Relaxed structures: Al0.625Ga0.375N/Al0.5Ga0.5N on GaN(0001)

Each layer is strained to the substrate's lattice, and an alloy is one quasirandom cell.

A superlattice of the two layers (30 Al, 18 Ga and 48 N atoms), relaxed in r2SCAN:
96
Lattice="6.364 0 0 -3.182 5.5114 0 0 0 30.1973" pbc="T T T"
N 1.592 0.92 0.619
N -0.003 3.67 0.634
N 3.185 3.67 0.638
N 4.773 0.923 0.68
Al 0.007 1.834 1.212
Al 3.176 1.834 1.215
Al -1.59 4.598 1.197
Al 1.59 4.591 1.202
N 0.004 1.794 3.115
N 3.179 1.794 3.116
N -1.591 4.638 3.095
N 1.591 4.634 3.098
Al 1.591 0.922 3.715
Al 4.773 0.922 3.707
Ga 0 3.673 3.704
Ga 3.182 3.674 3.704
N 1.591 0.957 5.631
N 4.773 0.958 5.626
N 0 3.638 5.659
N 3.182 3.638 5.659
Al 0 1.833 6.229
Al 3.182 1.833 6.229
Ga -1.591 4.597 6.256
Ga 1.591 4.598 6.255
N -0.001 1.876 8.134
N 3.183 1.876 8.134
N -1.591 4.554 8.225
N 1.591 4.554 8.225
Ga 1.591 0.928 8.773
Ga 4.773 0.928 8.775
Al 0 3.666 8.783
Al 3.182 3.666 8.783
N 1.591 0.925 10.735
N 4.773 0.924 10.739
N 0.001 3.665 10.693
N 3.181 3.666 10.693
Al 0.001 1.838 11.289
Al 3.181 1.838 11.29
Al -1.591 4.59 11.259
Al 1.591 4.589 11.266
N 0.001 1.797 13.19
N 3.18 1.796 13.19
N -1.591 4.634 13.155
N 1.59 4.631 13.167
Al 1.59 0.917 13.778
Al 4.773 0.922 13.775
Ga -0.005 3.675 13.781
Ga 3.186 3.675 13.78
N 1.59 0.915 15.695
N 4.773 0.96 15.684
N -0.038 3.657 15.739
N 3.22 3.657 15.734
Al 0.003 1.831 16.285
Al 3.178 1.832 16.28
Al -1.592 4.603 16.305
Ga 1.592 4.599 16.3
N 0.035 1.852 18.193
N 3.145 1.854 18.18
N -1.593 4.597 18.214
N 1.593 4.557 18.253
Al 1.595 0.92 18.787
Ga 4.768 0.927 18.803
Al -0.006 3.671 18.784
Al 3.188 3.666 18.789
N 1.63 0.937 20.694
N 3.185 3.628 20.692
N -0.002 3.673 20.682
N 4.737 0.938 20.763
Ga 0.009 1.837 21.323
Al 3.175 1.842 21.33
Ga -1.595 4.592 21.318
Ga 1.596 4.582 21.329
N 3.176 1.88 23.242
N 0.005 1.837 23.279
N -1.628 4.575 23.287
N 1.626 4.57 23.304
Ga 1.598 0.918 23.899
Ga 4.765 0.924 23.885
Ga -0.005 3.676 23.897
Al 3.186 3.667 23.889
N 3.223 3.65 25.798
N 1.594 0.916 25.876
N 4.771 0.96 25.859
N -0.038 3.655 25.86
Al 0.004 1.837 26.425
Al 3.179 1.844 26.422
Al -1.596 4.589 26.429
Ga 1.598 4.586 26.421
N 0.037 1.859 28.324
N 3.145 1.863 28.321
N -1.595 4.591 28.343
N 1.594 4.55 28.38
Al 1.591 0.92 28.912
Ga 4.773 0.927 28.925
Al -0.006 3.67 28.926
Al 3.188 3.67 28.935

A superlattice of the two layers (26 Al, 22 Ga and 48 N atoms), relaxed in r2SCAN:
96
Lattice="6.364 0 0 -3.182 5.5114 0 0 0 30.1973" pbc="T T T"
N 3.177 1.793 0.607
N -1.592 4.638 0.641
N 1.591 4.633 0.644
N 0.003 1.794 0.662
Al 1.596 0.926 1.234
Al 4.766 0.926 1.226
Ga -0.001 3.673 1.229
Ga 3.182 3.665 1.221
N 1.594 0.96 3.142
N 4.769 0.961 3.137
N -0.001 3.639 3.175
N 3.182 3.635 3.169
Al -0.001 1.834 3.735
Al 3.182 1.834 3.743
Ga -1.592 4.599 3.761
Ga 1.591 4.599 3.758
N -0.001 1.876 5.632
N 3.182 1.877 5.637
N -1.592 4.555 5.722
N 1.591 4.555 5.72
Ga 1.59 0.928 6.268
Ga 4.773 0.928 6.268
Al 0 3.667 6.275
Al 3.181 3.668 6.277
N 1.59 0.925 8.222
N 4.773 0.924 8.222
N 0 3.667 8.179
N 3.181 3.667 8.18
Al -1.591 4.591 8.745
Al 1.59 4.591 8.747
Al -0.001 1.838 8.77
Al 3.182 1.838 8.77
N -1.591 4.635 10.636
N 1.59 4.635 10.64
N -0.001 1.797 10.661
N 3.182 1.796 10.661
Al 1.59 0.922 11.248
Ga -0.002 3.674 11.248
Ga 3.183 3.674 11.245
Al 4.773 0.923 11.251
N 1.59 0.96 13.153
N 4.773 0.961 13.161
N -0.003 3.637 13.196
N 3.184 3.638 13.192
Al 0.003 1.83 13.763
Al 3.179 1.831 13.757
Ga -1.592 4.604 13.784
Ga 1.592 4.6 13.775
N 0.036 1.851 15.667
N 3.145 1.854 15.655
N -1.593 4.596 15.746
N 1.593 4.556 15.727
Al 1.595 0.925 16.273
Ga 4.768 0.926 16.277
Al 0 3.668 16.269
Al 3.183 3.663 16.275
N 1.631 0.94 18.172
N 4.737 0.938 18.233
N 3.183 3.626 18.17
N 0.002 3.671 18.159
Ga 0.009 1.836 18.797
Al 3.176 1.841 18.805
Ga -1.594 4.591 18.787
Ga 1.597 4.582 18.803
N 0.005 1.836 20.745
N 3.177 1.878 20.709
N -1.627 4.575 20.75
N 1.626 4.57 20.769
Al 3.187 3.667 21.348
Ga 1.598 0.917 21.359
Ga 4.766 0.924 21.35
Ga -0.005 3.676 21.36
N 1.594 0.915 23.328
N 4.772 0.959 23.314
N -0.037 3.654 23.318
N 3.223 3.651 23.25
Al 0.004 1.836 23.879
Al 3.179 1.844 23.869
Al -1.597 4.59 23.881
Ga 1.601 4.586 23.873
N 0.036 1.855 25.771
N 3.146 1.863 25.76
N -1.597 4.592 25.788
N 1.596 4.552 25.826
Al 1.594 0.921 26.352
Ga 4.769 0.929 26.367
Al -0.006 3.67 26.358
Al 3.188 3.667 26.375
N 1.629 0.941 28.252
N 4.738 0.944 28.317
N 3.186 3.628 28.274
N -0.003 3.669 28.251
Ga 0.008 1.833 28.896
Al 3.175 1.834 28.894
Ga -1.591 4.6 28.881
Ga 1.592 4.59 28.885
